Relaxed crystal structures

InSe (P-6m2), relaxed in rev-vdW-DF2:
{"group": "P-6m2", "cell": {"a": 4.056, "c": 16.751}, "sites": [["In", "2g", 0, 0, 0.0837], ["In", "2h", "1/3", "2/3", 0.4163], ["Se", "2g", 0, 0, 0.3396], ["Se", "2i", "2/3", "1/3", 0.1605]]}

InS (P-6m2), relaxed in rev-vdW-DF2:
{"group": "P-6m2", "cell": {"a": 3.895, "c": 16.196}, "sites": [["In", "2g", 0, 0, 0.0866], ["In", "2h", "1/3", "2/3", 0.4134], ["S", "2g", 0, 0, 0.3402], ["S", "2i", "2/3", "1/3", 0.1598]]}

GaO (P-6m2), relaxed in rev-vdW-DF2:
{"group": "P-6m2", "cell": {"a": 3.101, "c": 12.884}, "sites": [["Ga", "2g", 0, 0, 0.0967], ["Ga", "2h", "1/3", "2/3", 0.4034], ["O", "2g", 0, 0, 0.3473], ["O", "2i", "2/3", "1/3", 0.1525]]}

GaO (Pnnm), relaxed in rev-vdW-DF2:
{"group": "Pnnm", "cell": {"a": 4.486, "b": 8.365, "c": 3.106}, "sites": [["Ga", "4g", 0.1069, 0.1337, 0], ["O", "4g", 0.1694, 0.6892, 0]]}

GaO (Pbca), relaxed in rev-vdW-DF2:
{"group": "Pbca", "cell": {"a": 5.056, "b": 8.41, "c": 5.516}, "sites": [["Ga", "8c", 0.0402, 0.1352, 0.0676], ["O", "8c", 0.1006, 0.6944, 0.1224]]}

InO (I4/mmm), relaxed in rev-vdW-DF2:
{"group": "I4/mmm", "cell": {"a": 3.284, "c": 10.862}, "sites": [["In", "4e", 0, 0, 0.1279], ["O", "4e", 0, 0, 0.3287]]}

InO (I4/mmm), relaxed in rev-vdW-DF2:
{"group": "I4/mmm", "cell": {"a": 3.938, "c": 9.555}, "sites": [["In", "4e", 0, 0, 0.1451], ["O", "4d", 0, 0.5, 0.25]]}

GaO (R-3m), relaxed in rev-vdW-DF2:
{"group": "R-3m", "cell": {"a": 3.119, "c": 18.786}, "sites": [["Ga", "6c", 0, 0, 0.0664], ["O", "6c", 0, 0, 0.2294]]}

GaO (P63/mmc), relaxed in rev-vdW-DF2:
{"group": "P6_3/mmc", "cell": {"a": 3.114, "c": 12.55}, "sites": [["Ga", "4f", "1/3", "2/3", 0.1508], ["O", "4f", "1/3", "2/3", 0.5944]]}

InS (C2/m), relaxed in rev-vdW-DF2:
{"group": "C2/m", "cell": {"a": 16.658, "b": 3.879, "c": 9.84, "beta": 97.54}, "sites": [["In", "4i", 0.9284, 0, 0.4075], ["In", "4i", 0.2406, 0, 0.212], ["In", "4i", 0.3692, 0, 0.06], ["S", "4i", 0.9589, 0, 0.1557], ["S", "4i", 0.3324, 0, 0.4423], ["S", "4i", 0.6406, 0, 0.201]]}
